Relaxed point defects in NbBiRu (F-43m)

Each is one defect in a periodic cell, named by the atoms that it adds and removes. Nearby atoms may have rearranged, and its site needn't be the most stable one. Unless it was free, the lattice is the bulk crystal's, which may come from another functional.

One interstitial Ru atom (Bi36Nb36Ru37, charge +3, atomic moments summing to 0.9 μB), relaxed in r2SCAN:
109
Lattice="0 -6.2734 12.5469 12.5469 0 6.2734 -6.2734 12.5469 0" pbc="T T T"
Ru 1.554 1.583 1.59
Ru -1.555 4.711 1.57
Nb 3.137 0 3.149
Nb 0.014 3.145 3.118
Bi 3.158 3.139 3.125
Nb -3.134 6.272 3.142
Bi -0.005 6.291 3.139
Bi -3.131 9.403 3.149
Nb 0.001 9.417 3.135
Bi -0.017 0.01 3.152
Ru 1.575 -1.578 4.701
Ru 4.71 1.584 4.713
Ru 1.615 4.75 4.667
Ru -1.564 7.841 4.723
Ru 4.716 7.857 4.696
Ru 1.564 10.987 4.7
Ru -1.569 1.576 4.781
Nb 0.031 -0.03 6.244
Bi 0.079 3.222 6.194
Bi 3.129 0.016 6.278
Nb 6.276 0.003 6.269
Bi 9.409 0.005 6.258
Nb 12.53 0.011 6.298
Nb 3.174 3.145 6.269
Bi 6.295 3.136 6.274
Nb 9.42 3.14 6.276
Bi -3.13 6.273 6.295
Nb 0.01 6.302 6.272
Bi 3.157 6.288 6.279
Nb 6.286 6.278 6.274
Nb -3.138 9.408 6.276
Bi -0.006 9.429 6.272
Nb 3.131 9.415 6.271
Bi 6.255 9.413 6.295
Ru 4.693 -1.553 7.839
Ru -1.541 1.57 7.837
Ru 1.499 1.573 7.84
Ru 7.859 1.572 7.843
Ru -1.57 4.633 7.844
Ru 4.712 4.694 7.833
Ru 1.552 7.833 7.828
Ru 7.848 7.849 7.843
Ru -4.714 7.841 7.854
Ru 4.688 10.991 7.854
Nb 0.008 -3.162 9.418
Bi 3.145 -3.141 9.403
Nb 3.163 -0.006 9.414
Bi 6.274 0.003 9.391
Nb 9.4 -0.014 9.39
Bi 3.137 3.123 9.4
Nb 6.284 3.136 9.412
Bi 9.429 3.128 9.411
Nb 0.033 3.162 9.443
Nb -3.152 6.289 9.43
Bi -0.014 6.26 9.401
Nb 3.139 6.262 9.412
Bi 6.272 6.275 9.408
Nb -0.01 9.388 9.396
Bi 3.132 9.387 9.395
Nb 6.274 9.41 9.421
Bi 0.078 -0.081 9.489
Bi -3.224 3.222 9.498
Ru 7.798 -1.614 10.932
Ru -1.571 1.569 10.902
Ru 1.61 -1.603 11.017
Ru 4.71 1.559 10.971
Ru 1.577 4.708 10.984
Ru 7.841 4.71 10.977
Ru -4.754 4.752 11.028
Ru -1.58 7.825 10.97
Ru 4.701 7.842 10.985
Bi 6.258 -3.157 12.539
Nb 9.4 -3.166 12.534
Bi -0.004 -3.143 12.548
Bi 9.328 -0.089 12.46
Nb 6.264 -0.016 12.533
Bi -0.02 3.127 12.538
Nb 3.142 3.134 12.546
Nb 9.384 3.167 12.52
Nb 0 6.264 12.548
Nb 6.274 6.268 12.549
Nb 3.144 -3.145 12.557
Bi 12.532 -3.135 12.561
Bi -3.12 0.016 12.55
Nb 0.014 -0.004 12.571
Bi 3.144 0.008 12.556
Bi 6.278 3.118 12.557
Nb -3.153 3.15 12.576
Bi -3.144 6.287 12.571
Bi 3.139 6.263 12.55
Ru 7.846 -4.699 14.108
Ru 4.724 -1.556 14.106
Ru 10.981 -1.493 14.115
Ru 1.559 1.572 14.105
Ru 7.926 1.571 14.113
Ru -1.575 4.701 14.116
Ru 4.708 4.693 14.117
Bi 6.268 -6.267 15.679
Nb 6.288 -3.132 15.677
Bi 9.423 -3.133 15.663
Nb 3.155 0.012 15.68
Bi 6.284 0.019 15.67
Nb 9.387 -0.023 15.709
Bi 3.123 3.138 15.68
Nb 6.253 3.147 15.698
Nb 3.132 6.274 15.68
Bi 6.253 6.274 15.684
Ru 10.978 -4.69 17.243
Ru 7.852 -1.562 17.248

One Nb vacancy (Bi36Nb35Ru36, charge -5), relaxed in r2SCAN:
107
Lattice="0 -6.2734 12.5469 12.5469 0 6.2734 -6.2734 12.5469 0" pbc="T T T"
Ru -1.535 4.713 1.537
Ru 1.716 1.721 1.714
Bi 0.01 -0.007 2.954
Nb 3.141 0.042 3.137
Bi 6.261 0.004 3.146
Nb 0.054 3.139 3.126
Nb -3.128 6.271 3.119
Bi 0.004 6.279 3.135
Bi -3.159 9.428 3.114
Nb 0 9.428 3.144
Bi 3.212 3.231 3.225
Nb 3.157 6.329 3.167
Ru 1.55 -1.546 4.702
Ru -1.532 1.547 4.675
Ru 4.746 1.602 4.742
Ru 1.585 4.758 4.74
Ru -1.582 7.856 4.692
Ru 4.725 7.873 4.739
Ru 1.562 11.013 4.739
Nb 0.016 -0.009 6.202
Nb -3.108 3.118 6.217
Bi 0.031 3.118 6.243
Nb 9.427 3.142 6.23
Bi 3.167 -0.006 6.261
Nb 6.332 0.007 6.282
Bi 9.583 0.002 6.276
Nb 3.168 3.149 6.307
Bi 6.306 3.182 6.295
Bi -3.139 6.268 6.267
Nb 0.002 6.272 6.273
Bi 3.155 6.302 6.306
Nb 6.283 6.34 6.289
Nb -3.155 9.403 6.272
Bi -0.007 9.412 6.277
Nb 3.135 9.418 6.325
Bi 6.28 9.585 6.284
Ru 7.849 1.547 7.821
Ru 1.601 1.569 7.836
Ru -1.536 4.688 7.792
Ru -4.737 7.809 7.836
Ru 7.821 7.842 7.824
Ru 4.682 -1.594 7.867
Ru 4.705 4.711 7.876
Ru 1.517 7.81 7.86
Ru 4.557 10.829 7.991
Bi -3.05 3.062 9.317
Bi 3.092 -3.174 9.429
Nb -0.042 -3.15 9.406
Bi 0.019 -0.031 9.364
Nb 3.139 -0.03 9.419
Bi 6.274 -0.008 9.402
Nb 9.413 -0.047 9.395
Nb 0.034 3.108 9.396
Bi 3.155 3.116 9.43
Nb 6.303 3.127 9.413
Bi 9.448 3.117 9.367
Nb -3.148 6.222 9.406
Bi -0.032 6.241 9.428
Nb 3.125 6.238 9.44
Bi 6.28 6.283 9.442
Nb -0.056 9.38 9.426
Nb 6.229 9.408 9.413
Bi 3.043 9.321 9.484
Ru -4.558 4.554 10.831
Ru -1.532 1.53 10.948
Ru 1.548 -1.571 10.999
Ru 7.795 -1.587 10.997
Ru 4.713 1.562 10.988
Ru 1.562 4.674 10.979
Ru 7.868 4.68 10.956
Ru -1.6 7.808 11
Ru 4.674 7.805 11.019
Bi 0.003 -3.307 12.544
Nb 9.384 -3.15 12.545
Nb 0.01 -0.057 12.54
Bi -3.127 0.01 12.543
Nb 6.272 0 12.547
Bi 9.413 -0.007 12.494
Nb -3.136 3.132 12.502
Bi 6.28 3.145 12.55
Bi 6.269 9.399 12.536
Nb 3.122 -3.141 12.594
Bi 6.222 -3.142 12.552
Bi 3.128 -0.002 12.555
Bi -0.013 3.105 12.554
Nb 3.146 3.134 12.576
Bi -3.32 6.262 12.553
Nb -0.071 6.258 12.555
Bi 3.089 6.252 12.578
Nb 6.267 6.264 12.604
Ru 7.797 -4.69 14.106
Ru 10.965 -1.557 14.069
Ru 4.726 -1.519 14.133
Ru 1.593 1.593 14.142
Ru 7.861 1.55 14.068
Ru -1.572 4.725 14.096
Ru 4.726 4.728 14.122
Bi 9.336 -3.063 15.608
Nb 6.274 -3.111 15.697
Nb 9.424 0 15.656
Bi 6.28 0.05 15.689
Nb 6.32 3.149 15.688
Bi 3.154 3.18 15.72
Nb 3.134 6.314 15.698
Bi 6.27 6.27 15.857
Ru 10.839 -4.559 17.111
Ru 7.835 -1.522 17.238
